Relaxed point defects in Bi4As2Se3 (P-3m1)

Each is one defect in a periodic cell, named by the atoms that it adds and removes. Nearby atoms may have rearranged, and its site needn't be the most stable one. Unless it was free, the lattice is the bulk crystal's, which may come from another functional.

Pb in place of one Bi atom (As14Bi27PbSe21, charge +1), relaxed in r2SCAN+rVV10:
63
Lattice="8.3473 7.2289 0 -2.0868 10.8434 0 0 0 16.6988" pbc="T T T"
Se -2.048 10.824 0
Bi -0.036 2.43 1.916
Bi 2.095 5.97 1.902
Bi -0.091 9.675 1.868
Bi 4.195 9.66 1.928
Bi 6.216 6.028 1.957
Bi 2.065 13.247 1.958
Bi 6.262 13.286 1.95
As 0.022 4.816 3.501
As 4.204 4.81 3.531
As 2.149 8.4 3.537
As 6.261 8.446 3.489
As 0.017 12.036 3.503
As 4.217 12.084 3.529
As 6.267 15.661 3.473
Bi 4.031 7.327 5.371
Bi 2.08 10.877 5.439
Bi 2.051 3.646 5.486
Bi -0.026 7.287 5.494
Bi 6.301 10.798 5.483
Pb -2.036 10.857 5.599
Bi 4.203 14.407 5.58
Se 2.089 6.062 6.976
Se 0.155 9.634 7.035
Se 4.195 9.636 6.979
Se 2.098 13.233 7.008
Se 6.306 13.209 7.012
Se 0.039 2.524 7.062
Se 6.583 5.792 7.499
Se 5.879 15.836 9.294
Se -0.003 4.841 9.711
Se 4.064 4.788 9.699
Se 2.105 8.395 9.715
Se 6.218 8.5 9.678
Se 4.121 12.032 9.672
Se -0.031 12.065 9.684
Bi 4.2 7.23 11.226
Bi 8.304 7.312 11.173
Bi 2.062 10.803 11.224
Bi 6.232 10.898 11.23
Bi 4.051 14.442 11.163
Bi 2.063 3.571 11.281
Bi 0.13 7.125 11.318
As 2.033 6.064 13.141
As -0.025 9.666 13.144
As -0.043 2.39 13.153
As 6.256 5.997 13.182
As 4.16 9.643 13.165
As 2.091 13.279 13.16
As 6.247 13.264 13.164
Bi 6.236 8.417 14.746
Bi 0.008 12.029 14.748
Bi 6.288 15.661 14.737
Bi -0.007 4.825 14.785
Bi 4.258 4.79 14.828
Bi 2.075 8.489 14.791
Bi 4.211 12.039 14.781
Se 4.176 14.486 16.636
Se 2.088 3.616 16.681
Se 0.043 7.214 16.69
Se 4.146 7.252 16.65
Se 6.263 10.821 16.656
Se 2.08 10.875 16.656

Pb in place of one Bi atom (As32Bi63PbSe48, charge -1), relaxed in r2SCAN+rVV10:
144
Lattice="16.6945 0 0 8.3473 14.4579 0 0 0 16.6988" pbc="T T T"
Se 8.344 0.004 0.002
Se 16.692 0.002 0.005
Se 12.521 7.233 0.001
Se 16.693 7.231 0.006
Se 20.862 7.234 0.002
Se 14.604 10.849 0.006
Se 18.781 10.848 0.006
Bi 4.159 2.407 1.939
Bi 8.343 2.42 1.934
Bi 12.524 2.409 1.939
Bi 16.686 2.407 1.947
Bi 6.257 6.025 1.935
Bi 10.424 6.026 1.936
Bi 14.595 6.021 1.936
Bi 18.779 6.019 1.935
Bi 12.505 9.644 1.934
Bi 16.687 9.644 1.928
Bi 20.869 9.643 1.937
Bi 8.339 9.655 1.94
Bi 14.597 13.266 1.935
Bi 18.777 13.266 1.936
Bi 22.953 13.262 1.949
Bi 10.419 13.26 1.951
As 2.111 1.222 3.506
As 6.273 1.214 3.508
As 10.432 1.214 3.509
As 14.589 1.221 3.504
As 4.186 4.827 3.509
As 8.351 4.826 3.519
As 12.518 4.827 3.509
As 16.7 4.822 3.512
As 6.265 8.431 3.509
As 10.437 8.431 3.507
As 14.612 8.439 3.506
As 18.785 8.437 3.506
As 8.35 12.027 3.503
As 12.526 12.053 3.511
As 16.7 12.054 3.506
As 20.872 12.054 3.512
Bi 8.338 0.009 5.465
Pb 16.685 0.012 5.541
Bi 6.241 3.618 5.469
Bi 10.431 3.619 5.47
Bi 14.629 3.619 5.504
Bi 18.736 3.615 5.503
Bi 8.336 7.249 5.47
Bi 12.507 7.237 5.464
Bi 16.684 7.235 5.469
Bi 20.858 7.235 5.463
Bi 10.431 10.885 5.501
Bi 14.595 10.854 5.471
Bi 18.773 10.852 5.47
Bi 22.937 10.884 5.502
Bi 12.487 14.446 5.497
Bi 20.886 14.441 5.504
Se 4.17 2.411 7.001
Se 8.351 2.415 6.995
Se 12.532 2.411 7.003
Se 6.264 6.03 6.994
Se 10.436 6.032 6.996
Se 14.605 6.045 6.996
Se 18.788 6.043 6.997
Se 12.532 9.635 6.996
Se 16.699 9.642 6.992
Se 20.863 9.634 6.996
Se 8.352 9.655 7.004
Se 14.623 13.256 6.995
Se 18.771 13.254 6.997
Se 16.693 2.509 7.058
Se 10.512 13.214 7.051
Se 22.882 13.212 7.059
Se 2.079 1.204 9.714
Se 6.253 1.204 9.719
Se 10.425 1.204 9.718
Se 14.602 1.204 9.712
Se 4.166 4.821 9.719
Se 8.339 4.82 9.712
Se 12.511 4.82 9.718
Se 16.688 4.842 9.729
Se 6.252 8.435 9.719
Se 10.427 8.434 9.718
Se 14.601 8.436 9.728
Se 18.774 8.435 9.725
Se 12.53 12.04 9.728
Se 16.685 12.045 9.729
Se 20.842 12.038 9.728
Se 8.34 12.051 9.715
Bi 2.093 3.616 11.245
Bi 6.271 3.614 11.249
Bi 10.436 3.614 11.249
Bi 14.616 3.616 11.243
Bi 8.354 7.223 11.249
Bi 6.264 10.84 11.245
Bi 10.446 10.841 11.247
Bi 8.355 14.455 11.243
Bi 12.53 14.453 11.248
Bi 20.871 14.453 11.244
Bi 8.353 -0.001 11.253
Bi 4.181 7.227 11.252
Bi 12.526 7.225 11.251
Bi 16.701 7.232 11.261
Bi 14.616 10.84 11.264
Bi 18.784 10.839 11.261
As 4.162 2.411 13.197
As 8.338 2.41 13.193
As 12.514 2.411 13.196
As 16.685 2.412 13.2
As 6.252 6.026 13.194
As 10.425 6.026 13.192
As 14.597 6.024 13.203
As 18.776 6.025 13.203
As 8.337 9.642 13.197
As 12.509 9.639 13.204
As 16.686 9.643 13.216
As 20.862 9.641 13.203
As 10.424 13.255 13.201
As 14.599 13.258 13.205
As 18.774 13.258 13.203
As 22.947 13.256 13.2
Bi 2.093 1.211 14.781
Bi 6.265 1.217 14.785
Bi 10.435 1.216 14.785
Bi 14.608 1.21 14.781
Bi 4.185 4.82 14.785
Bi 8.351 4.822 14.791
Bi 12.515 4.82 14.784
Bi 16.699 4.822 14.782
Bi 6.268 8.431 14.785
Bi 10.431 8.43 14.786
Bi 14.609 8.436 14.784
Bi 18.788 8.436 14.784
Bi 8.349 12.047 14.782
Bi 12.524 12.051 14.783
Bi 16.699 12.054 14.784
Bi 20.872 12.052 14.783
Se 4.175 0.003 16.692
Se 12.514 0.003 16.693
Se 6.271 3.626 16.675
Se 10.42 3.626 16.674
Se 14.606 3.623 16.692
Se 18.781 3.621 16.693
Se 8.344 7.217 16.674
Se 10.434 10.842 16.692
Se 22.949 10.841 16.694

One interstitial O atom (As14Bi28OSe21, charge -2), relaxed in r2SCAN+rVV10:
64
Lattice="8.3473 7.2289 0 -2.0868 10.8434 0 0 0 16.6988" pbc="T T T"
Bi 0.017 9.621 1.848
Bi 2.089 13.268 1.842
Bi -0.023 2.386 1.856
Bi 2.06 6.025 1.975
Bi 6.234 6.004 1.972
Bi 4.2 9.636 1.965
Bi 6.249 13.244 1.989
As 0.035 12.031 3.305
As 0.004 4.72 3.489
As 4.174 4.794 3.516
As 2.111 8.436 3.506
As 6.301 8.419 3.508
As 4.121 12.079 3.48
As 6.347 15.698 3.47
Bi 0.07 7.099 5.437
Bi 4.276 14.613 5.434
Bi 4.158 7.23 5.501
Bi 6.112 10.857 5.476
Bi 2.087 3.349 5.698
Bi -1.838 11.003 5.701
Bi 1.843 11.024 5.677
O 0.008 12.071 6.39
Se 2.128 5.996 7.01
Se 6.305 6.059 6.999
Se 4.114 9.621 7.014
Se 6.294 13.267 6.954
Se -0.304 2.595 7.125
Se 0.024 9.31 7.054
Se 2.408 13.467 7.065
Se -0.034 4.843 9.706
Se 4.131 4.839 9.721
Se 2.079 8.434 9.712
Se 6.219 8.404 9.705
Se -0.037 12.05 9.675
Se 4.157 12.037 9.701
Se 6.218 15.662 9.7
Bi 2.071 3.602 11.243
Bi -0.006 7.233 11.237
Bi -2.083 10.838 11.243
Bi 2.071 10.833 11.238
Bi 6.248 10.822 11.234
Bi 4.161 14.45 11.242
Bi 4.172 7.22 11.26
As 2.072 13.265 13.148
As 6.252 13.255 13.137
As -0.021 2.399 13.154
As 2.064 6.028 13.16
As 6.252 6.023 13.159
As -0.005 9.648 13.156
As 4.156 9.652 13.162
Bi 0.006 4.814 14.758
Bi 4.189 4.829 14.764
Bi 2.095 8.428 14.775
Bi 6.259 8.438 14.775
Bi 0.01 12.055 14.764
Bi 4.187 12.063 14.754
Bi 6.277 15.652 14.767
Se 2.071 3.616 16.624
Se 0.009 7.198 16.619
Se -2.078 10.816 16.616
Se 6.245 10.843 16.627
Se 2.106 10.858 16.617
Se 4.201 14.483 16.619
Se 4.166 7.223 16.66

One interstitial O atom (As14Bi28OSe21), loosely relaxed in r2SCAN+rVV10:
64
Lattice="8.3473 7.2289 0 -2.0868 10.8434 0 0 0 16.6988" pbc="T T T"
Se 2.089 3.595 0
Se 4.174 7.233 0.028
Se 2.084 10.858 0.011
Bi -0.115 2.487 1.816
Bi 0.007 9.47 1.848
Bi 2.261 13.348 1.829
Bi 4.174 9.644 1.949
Bi 2.109 6.005 1.957
Bi 6.279 6.053 1.973
Bi 6.278 13.256 1.996
As 0.039 12.05 2.962
As 2.105 8.426 3.54
As 6.303 8.441 3.549
As 0.031 4.785 3.55
As 4.195 4.801 3.566
As 4.185 12.052 3.551
As 6.29 15.679 3.565
O -0.031 12.086 4.789
Bi 0.043 7.234 5.495
Bi 4.2 7.234 5.488
Bi 6.277 10.871 5.514
Bi 4.216 14.486 5.509
Bi 0.051 0.049 5.62
Bi 2.118 3.576 5.592
Bi 2.07 10.873 5.6
Se 2.128 6.032 7.039
Se 4.182 9.644 7.033
Se 6.311 13.266 7.031
Se -0.028 2.463 7.134
Se 6.282 6.04 7.061
Se 0.039 9.58 7.105
Se 2.178 13.282 7.1
Se 0.002 4.844 9.695
Se 4.152 4.845 9.71
Se 6.253 8.427 9.691
Se 2.095 8.455 9.708
Se 0.005 12.067 9.689
Se 4.186 12.059 9.708
Se 6.248 15.66 9.701
Bi 2.12 3.639 11.237
Bi 4.212 7.248 11.238
Bi 0.033 7.252 11.235
Bi 2.123 10.849 11.238
Bi -2.042 10.863 11.208
Bi 6.297 10.859 11.213
Bi 4.201 14.474 11.246
As -0.008 2.394 13.171
As 2.09 6.042 13.177
As 6.272 6.035 13.177
As 0.033 9.662 13.159
As 4.176 9.66 13.174
As 2.073 13.288 13.169
As 6.261 13.266 13.154
Bi 0.041 4.823 14.743
Bi 6.329 15.678 14.745
Bi 4.227 4.848 14.765
Bi 2.132 8.459 14.77
Bi 6.294 8.455 14.774
Bi 0.029 12.074 14.765
Bi 4.2 12.086 14.755
Se 0.031 7.123 16.644
Se 6.172 10.894 16.646
Se 4.279 14.528 16.63
Se -2.085 10.835 16.691

One interstitial O atom (As14Bi28OSe21, charge -1, atomic moments summing to 0.6 μB), relaxed in r2SCAN+rVV10:
64
Lattice="8.3473 7.2289 0 -2.0868 10.8434 0 0 0 16.6988" pbc="T T T"
Bi 0.016 9.626 1.838
Bi -0.033 2.388 1.855
Bi 2.086 13.272 1.851
Bi 2.06 6.022 1.966
Bi 6.231 6.003 1.961
Bi 4.192 9.637 1.976
Bi 6.248 13.253 1.986
As 0.026 12.03 3.304
As -0.003 4.728 3.487
As 4.177 4.797 3.511
As 2.092 8.433 3.5
As 6.29 8.427 3.508
As 4.128 12.083 3.479
As 6.344 15.712 3.463
Bi 4.292 14.618 5.45
Bi 0.07 7.09 5.456
Bi 4.163 7.242 5.514
Bi 6.122 10.855 5.495
Bi 2.094 3.359 5.698
Bi -1.833 10.993 5.71
Bi 1.843 11.022 5.673
O 0.013 12.074 6.389
Se 2.125 6.006 7.03
Se 6.303 6.06 7.02
Se 4.119 9.626 7.039
Se 6.291 13.267 6.992
Se -0.282 2.597 7.144
Se 0.021 9.311 7.066
Se 2.409 13.473 7.063
Se -0.036 4.837 9.683
Se 4.126 4.833 9.713
Se 2.081 8.436 9.703
Se 6.223 8.399 9.69
Se -0.032 12.041 9.665
Se 4.153 12.028 9.688
Se 6.221 15.656 9.686
Bi 2.067 3.596 11.235
Bi -0.007 7.231 11.223
Bi -2.081 10.837 11.236
Bi 2.072 10.829 11.24
Bi 6.249 10.823 11.221
Bi 4.157 14.446 11.229
Bi 4.172 7.218 11.251
As 2.075 13.271 13.146
As 6.256 13.252 13.133
As -0.025 2.39 13.156
As 2.066 6.025 13.155
As 6.249 6.021 13.158
As -0.008 9.642 13.151
As 4.158 9.649 13.159
Bi 4.19 12.06 14.747
Bi 0.008 4.818 14.751
Bi 4.188 4.832 14.764
Bi 2.097 8.427 14.77
Bi 6.257 8.434 14.777
Bi 0.015 12.054 14.757
Bi 6.276 15.653 14.763
Se 2.075 3.603 16.631
Se 0.009 7.193 16.623
Se -2.076 10.819 16.616
Se 6.241 10.843 16.634
Se 2.113 10.855 16.616
Se 4.195 14.49 16.625
Se 4.156 7.227 16.667

One interstitial B atom (As14BBi28Se21, charge +3), relaxed in r2SCAN+rVV10:
64
Lattice="8.3473 7.2289 0 -2.0868 10.8434 0 0 0 16.6988" pbc="T T T"
Se 2.108 3.626 0.031
Se -0.013 7.218 0.043
Se 4.174 7.188 0.04
Se 8.336 7.252 0.036
Se 6.235 10.832 0.032
Se 4.182 14.432 0.038
Se 2.079 10.799 0.073
Bi 6.252 13.261 1.834
Bi -0.038 2.328 1.898
Bi 2.086 6.044 1.881
Bi 6.231 6.032 1.881
Bi 4.171 9.606 1.885
Bi 0.103 9.681 1.87
Bi 2.016 13.326 1.876
As 4.187 4.812 3.504
As 2.094 8.427 3.525
As 6.286 8.41 3.515
As 0.006 12.049 3.482
As 4.188 12.034 3.522
As 0.018 4.835 3.553
As 6.258 15.616 3.552
Bi 0.038 7.035 5.348
Bi 6.076 10.936 5.31
Bi 4.344 14.605 5.328
Bi 2.14 3.681 5.366
Bi 8.328 7.245 5.372
Bi 2.092 10.819 5.361
Bi 4.183 7.252 5.501
Se 6.273 13.232 6.94
Se 2.133 5.988 6.994
Se 6.313 6.051 6.979
Se 4.172 9.661 6.972
Se 0.378 2.221 7.143
Se 0.013 10.04 7.172
Se 1.744 13.027 7.179
B 0.008 12.056 7.752
Se 4.147 4.839 9.678
Se -0.024 4.855 9.674
Se 2.086 8.424 9.682
Se 6.213 8.412 9.675
Se 4.174 12.024 9.682
Se 6.205 15.634 9.673
Se -0.037 12.052 9.834
Bi 2.091 3.779 11.241
Bi 4.17 7.227 11.225
Bi -0.014 7.269 11.182
Bi 6.29 10.84 11.183
Bi 4.147 14.42 11.201
Bi 8.186 7.141 11.253
Bi 2.205 10.774 11.259
As -0.014 2.398 13.189
As 2.051 6.023 13.212
As 6.244 6.015 13.203
As -0.01 9.644 13.183
As 4.169 9.646 13.194
As 2.066 13.254 13.175
As 6.244 13.259 13.174
Bi 0.003 12.06 14.714
Bi 4.196 12.092 14.738
Bi -0.02 4.818 14.758
Bi 4.145 4.809 14.78
Bi 6.303 8.433 14.783
Bi 2.092 8.482 14.765
Bi 6.286 15.656 14.754

One interstitial B atom (As14BBi28Se21, charge +1), loosely relaxed in r2SCAN+rVV10:
64
Lattice="8.3473 7.2289 0 -2.0868 10.8434 0 0 0 16.6988" pbc="T T T"
Se 2.149 10.769 0.041
Se 6.261 10.903 0.04
Se 4.053 14.376 0.061
Bi 0.016 2.439 1.836
Bi 0.042 9.608 1.822
Bi 4.174 9.639 1.818
Bi 2.103 13.253 1.817
Bi 6.269 13.267 1.823
Bi 2.085 6.029 1.864
Bi 6.226 6.028 1.859
As 0.013 4.807 3.399
As 4.174 4.808 3.417
As 2.119 8.418 3.409
As 4.197 12.036 3.399
As 6.582 8.247 3.648
As -0.291 11.821 3.635
As 6.265 15.981 3.662
B -2.061 10.829 4.211
Bi 2.107 3.625 5.345
Bi 0.035 7.24 5.341
Bi 4.17 14.466 5.343
Bi 4.205 7.225 5.385
Bi 2.131 10.835 5.356
Bi 6.303 10.903 5.374
Bi -2.062 10.84 6.668
Se 2.107 5.996 6.869
Se 4.249 9.638 6.892
Se 2.089 13.208 6.887
Se 6.269 13.29 6.885
Se 0.041 2.807 7.037
Se 0.373 9.425 7.024
Se 5.959 5.808 7.057
Se 4.138 12.063 9.638
Se 4.082 4.802 9.69
Se -0.045 4.878 9.699
Se 2.103 8.411 9.685
Se 6.23 8.45 9.659
Se -0.033 12.037 9.665
Se 6.215 15.673 9.663
Bi 2.047 3.625 11.202
Bi 4.177 7.236 11.194
Bi -0.005 7.285 11.193
Bi 8.325 7.252 11.18
Bi 2.108 10.861 11.17
Bi 6.245 10.894 11.186
Bi 4.132 14.478 11.176
As 2.062 6.023 13.132
As 6.24 13.258 13.145
As -0.031 2.411 13.164
As 6.244 6.03 13.17
As -0.025 9.648 13.181
As 4.147 9.63 13.163
As 2.071 13.25 13.153
Bi 0.013 4.847 14.716
Bi 4.161 4.851 14.708
Bi 2.094 8.434 14.716
Bi -0.022 12.083 14.733
Bi 4.189 12.068 14.686
Bi 6.281 15.706 14.723
Bi 6.277 8.436 14.755
Se 6.241 18.051 16.636
Se 2.073 3.583 16.656
Se -0.024 7.217 16.66
Se 4.21 7.21 16.659

One interstitial B atom (As14BBi28Se21, charge +2, atomic moments summing to 0.7 μB), relaxed in r2SCAN+rVV10:
64
Lattice="8.3473 7.2289 0 -2.0868 10.8434 0 0 0 16.6988" pbc="T T T"
Se 2.165 10.76 0.053
Se 6.266 10.932 0.06
Se 4.057 14.37 0.062
Bi 0.03 2.462 1.832
Bi 6.205 6.015 1.841
Bi 0.04 9.59 1.81
Bi 4.132 9.648 1.81
Bi 6.273 13.211 1.813
Bi 2.124 13.279 1.819
Bi 2.082 6.031 1.887
As 0.011 4.827 3.443
As 4.172 4.804 3.448
As 2.127 8.423 3.447
As 4.189 12.03 3.441
As 6.577 8.251 3.613
As -0.278 11.842 3.621
As 6.264 15.984 3.638
B -2.063 10.828 4.011
Bi 2.105 3.627 5.379
Bi 0.024 7.248 5.377
Bi 4.211 7.223 5.417
Bi 2.135 10.825 5.4
Bi 6.301 10.906 5.411
Bi 4.15 14.453 5.383
Bi -2.072 10.85 6.468
Se 2.112 6.014 6.895
Se 4.235 9.635 6.927
Se 2.102 13.227 6.922
Se 6.272 13.282 6.919
Se 0.051 2.75 7.1
Se 6.011 5.836 7.113
Se 0.295 9.47 7.089
Se 4.137 12.057 9.631
Se 4.088 4.798 9.673
Se -0.042 4.876 9.687
Se 2.102 8.419 9.669
Se 6.243 8.444 9.654
Se -0.033 12.034 9.66
Se 6.216 15.67 9.654
Bi 2.045 3.622 11.185
Bi 4.183 7.227 11.168
Bi 8.329 7.24 11.174
Bi -0.004 7.286 11.178
Bi 2.1 10.855 11.157
Bi 6.25 10.885 11.17
Bi 4.134 14.458 11.154
As 2.066 6.019 13.129
As 2.069 13.253 13.148
As 6.244 13.268 13.141
As -0.03 2.411 13.161
As 6.245 6.033 13.165
As -0.021 9.647 13.182
As 4.153 9.629 13.151
Bi 0.014 4.845 14.701
Bi 4.159 4.845 14.702
Bi 2.101 8.428 14.706
Bi 6.268 8.417 14.731
Bi -0.024 12.091 14.72
Bi 4.188 12.065 14.667
Bi 6.287 15.704 14.719
Se 2.08 3.59 16.673
Se -0.023 7.218 16.679
Se 4.199 7.213 16.673
Se 8.335 7.219 16.67

One interstitial N atom (As14Bi28NSe21, charge -3), relaxed in r2SCAN+rVV10:
64
Lattice="8.3473 7.2289 0 -2.0868 10.8434 0 0 0 16.6988" pbc="T T T"
Bi 6.277 6.032 1.843
Bi -0.04 2.395 1.89
Bi 2.112 6.117 1.9
Bi -0.109 9.595 1.916
Bi 4.147 9.621 1.901
Bi 6.396 13.18 1.908
Bi 2.056 13.244 2.419
As 4.233 5.1 3.421
As 6.242 8.426 3.444
As 4.434 11.968 3.431
As 0.153 4.796 3.485
As 2.061 8.538 3.504
As -0.281 11.883 3.478
As 6.207 15.574 3.479
N 2.034 13.198 4.653
Bi -0.009 7.229 5.49
Bi 4.129 7.312 5.506
Bi 6.389 10.821 5.471
Bi 3.92 14.238 5.522
Bi 6.157 17.956 5.459
Bi 2.314 3.423 5.641
Bi 2.067 11.07 5.589
Se 0.006 2.258 7.027
Se 6.13 5.988 6.978
Se 2.093 6.126 7
Se -0.111 9.613 7.007
Se 4.322 9.727 7.006
Se 6.366 13.177 7.003
Se 2.095 13.237 7.544
Se 0.006 4.813 9.679
Se 4.149 4.875 9.7
Se 6.226 8.437 9.679
Se 2.063 8.469 9.684
Se -0.066 12.024 9.711
Se 4.195 12.045 9.712
Se 6.223 15.655 9.681
Bi 2.102 3.64 11.231
Bi -0.003 7.211 11.247
Bi 2.064 10.828 11.233
Bi 6.28 10.816 11.233
Bi 6.233 18.04 11.238
Bi 4.169 7.245 11.253
Bi 4.191 14.44 11.253
As 0.012 2.418 13.127
As 2.084 6.032 13.143
As 6.24 6.034 13.14
As -0.006 9.656 13.137
As 4.168 9.678 13.129
As 2.092 13.275 13.144
As 6.254 13.271 13.139
Bi 6.288 8.455 14.715
Bi 0.063 4.81 14.77
Bi 4.192 4.793 14.784
Bi 2.099 8.49 14.762
Bi 0.031 12.066 14.761
Bi 4.171 12.063 14.785
Bi 6.249 15.64 14.762
Se 0.015 7.241 16.539
Se 0.034 0.058 16.563
Se 2.101 3.649 16.638
Se 4.198 7.243 16.597
Se 2.081 10.87 16.618
Se 6.242 10.851 16.586
Se 4.191 14.449 16.635

One interstitial N atom (As14Bi28NSe21, charge -1), loosely relaxed in r2SCAN+rVV10:
64
Lattice="8.3473 7.2289 0 -2.0868 10.8434 0 0 0 16.6988" pbc="T T T"
Se 4.146 7.21 0.004
Bi 4.086 9.674 1.844
Bi 0.092 2.208 1.934
Bi 2.122 5.993 1.943
Bi 6.474 6.04 1.942
Bi 0.067 9.582 1.917
Bi 6.324 13.133 1.9
Bi 2.199 13.339 1.927
N 7.237 7.842 3.207
As 0.007 4.694 3.53
As 4.23 4.9 3.533
As 2.072 8.418 3.503
As 0.163 12.036 3.454
As 4.206 12.077 3.482
As 6.335 15.515 3.46
As 5.747 8.764 3.858
Bi -1.964 10.792 5.216
Bi 2.164 3.613 5.461
Bi 0.049 7.166 5.529
Bi 2.164 10.8 5.515
Bi 4.256 14.479 5.483
Bi 4.189 7.188 5.608
Bi 6.377 10.902 5.58
Se 0.072 2.287 6.901
Se 6.373 6.087 6.922
Se 0.088 9.608 6.951
Se 2.151 13.245 6.994
Se 1.936 5.878 7.129
Se 4.182 9.653 7.094
Se 6.258 13.478 7.116
Se -0.056 4.8 9.682
Se 4.152 4.818 9.667
Se 2.064 8.405 9.677
Se 6.244 8.427 9.674
Se -0.015 12.032 9.678
Se 4.154 12.044 9.675
Se 6.245 15.702 9.695
Bi 2.11 3.606 11.205
Bi 0.023 7.214 11.226
Bi 4.201 7.22 11.196
Bi -2.056 10.843 11.224
Bi 2.113 10.825 11.201
Bi 6.278 10.828 11.229
Bi 4.211 14.451 11.217
As 0 9.637 13.14
As 6.25 13.247 13.141
As 2.082 13.265 13.144
As -0.031 2.424 13.154
As 2.073 6.015 13.167
As 6.239 5.995 13.156
As 4.157 9.63 13.16
Bi 6.287 8.429 14.738
Bi 0.043 12.069 14.74
Bi 6.305 15.653 14.73
Bi 0.038 4.816 14.772
Bi 4.209 4.817 14.767
Bi 2.121 8.436 14.767
Bi 4.219 12.033 14.754
Se -2.076 10.811 16.613
Se 2.022 10.901 16.609
Se 2.04 3.581 16.675
Se 0.019 7.216 16.651
Se 6.235 10.768 16.656
Se 4.224 14.46 16.66

One interstitial N atom (As14Bi28NSe21, charge +1), loosely relaxed in r2SCAN+rVV10:
64
Lattice="8.3473 7.2289 0 -2.0868 10.8434 0 0 0 16.6988" pbc="T T T"
Se 2.091 10.877 0.003
Se 2.098 3.607 0.069
Se 4.148 14.442 0.082
Bi -0.167 2.503 1.816
Bi 0.046 9.54 1.756
Bi 2.143 6.021 1.929
Bi 6.321 6.042 1.903
Bi 6.325 13.313 1.941
Bi 4.176 9.644 1.959
Bi 2.162 13.266 2.147
As 0.088 4.82 3.507
As 4.265 4.909 3.543
As 2.081 8.534 3.52
As 6.254 8.464 3.518
As -0.602 11.666 3.464
As 4.326 12.065 3.531
As 6.305 15.689 3.496
N 0.89 12.554 4.033
Bi 2.3 3.576 5.441
Bi 2.214 11.017 5.433
Bi 0.071 7.282 5.474
Bi 6.367 10.86 5.513
Bi 4.268 14.531 5.513
Bi 4.158 7.274 5.555
Bi 8.261 7.261 5.71
Se 0.117 9.767 6.943
Se 2.105 6.099 7.026
Se 4.288 9.719 7.04
Se 6.347 13.309 7.025
Se 0.129 2.463 7.066
Se 2.232 13.311 7.1
Se 6.078 5.945 7.174
Se -0.014 4.818 9.68
Se 4.137 4.814 9.697
Se 2.096 8.447 9.7
Se 6.257 8.408 9.682
Se -0.001 12.032 9.695
Se 4.162 12.021 9.706
Se 6.274 15.666 9.668
Bi 2.081 3.606 11.221
Bi 0.025 7.226 11.215
Bi 4.191 7.203 11.23
Bi -2.058 10.833 11.234
Bi 2.114 10.823 11.239
Bi 6.286 10.811 11.212
Bi 4.199 14.453 11.192
As 0.007 2.382 13.152
As 2.096 6.038 13.171
As 6.253 6.001 13.189
As -0.008 9.635 13.2
As 4.174 9.657 13.18
As 2.087 13.292 13.177
As 6.265 13.251 13.173
Bi 4.181 12.078 14.738
Bi 0.06 4.811 14.751
Bi 4.191 4.835 14.807
Bi 2.134 8.449 14.782
Bi 6.299 8.428 14.752
Bi 0.043 12.065 14.759
Bi 6.281 15.653 14.755
Se 0.044 7.101 16.631
Se -0.007 0.029 16.667
Se 4.199 7.251 16.686
Se 6.227 10.859 16.661

One interstitial N atom (As14Bi28NSe21, charge +3), loosely relaxed in r2SCAN+rVV10:
64
Lattice="8.3473 7.2289 0 -2.0868 10.8434 0 0 0 16.6988" pbc="T T T"
Se -0.016 7.298 0.021
Se 6.345 10.867 0.026
Se 4.144 14.409 0.044
Bi 0.008 2.394 1.709
Bi -0.032 9.614 1.69
Bi 2.088 13.231 1.683
Bi 2.085 6.043 1.929
Bi 6.185 6.014 1.93
Bi 4.184 9.622 1.912
Bi 6.245 13.255 1.979
N 0.019 12.035 2.501
As 0.06 4.754 3.51
As 4.13 4.76 3.505
As 6.339 8.412 3.512
As 2.077 8.516 3.492
As 4.122 12.045 3.511
As 6.314 15.777 3.502
As 0.039 11.993 4.245
Bi 4.143 7.233 5.409
Bi -0.073 7.308 5.416
Bi 6.304 10.864 5.444
Bi 4.103 14.401 5.439
Bi 2.011 3.827 5.613
Bi 8.142 7.176 5.591
Bi 2.274 10.735 5.624
Se 0.014 9.627 7.012
Se 2.132 13.271 7.025
Se 6.276 13.273 6.963
Se -0.039 2.464 7.08
Se 6.13 5.964 7.071
Se 2.085 6.195 7.093
Se 4.358 9.553 7.108
Se -0.018 4.815 9.632
Se 4.152 4.813 9.62
Se 2.076 8.44 9.614
Se 6.247 8.422 9.631
Se -0.014 12.016 9.616
Se 4.157 12.038 9.618
Se 6.244 15.638 9.609
Bi 2.072 3.562 11.132
Bi 0.005 7.201 11.137
Bi 4.161 7.189 11.146
Bi 2.105 10.825 11.132
Bi 6.26 10.806 11.147
Bi 4.165 14.428 11.132
Bi 6.257 18.008 11.132
As -0.007 2.42 13.125
As 2.094 6.024 13.127
As 6.263 6.044 13.125
As -0.003 9.648 13.138
As 4.163 9.644 13.137
As 2.093 13.269 13.138
As 6.262 13.271 13.107
Bi 0 4.797 14.652
Bi 4.2 4.839 14.699
Bi 2.104 8.407 14.704
Bi 6.255 8.43 14.712
Bi 0.019 12.049 14.686
Bi 4.187 12.055 14.675
Bi 6.289 15.665 14.666
Se 2.095 3.654 16.674
Se 8.33 7.215 16.661
Se 4.187 7.251 16.69
Se 2.145 10.845 16.652
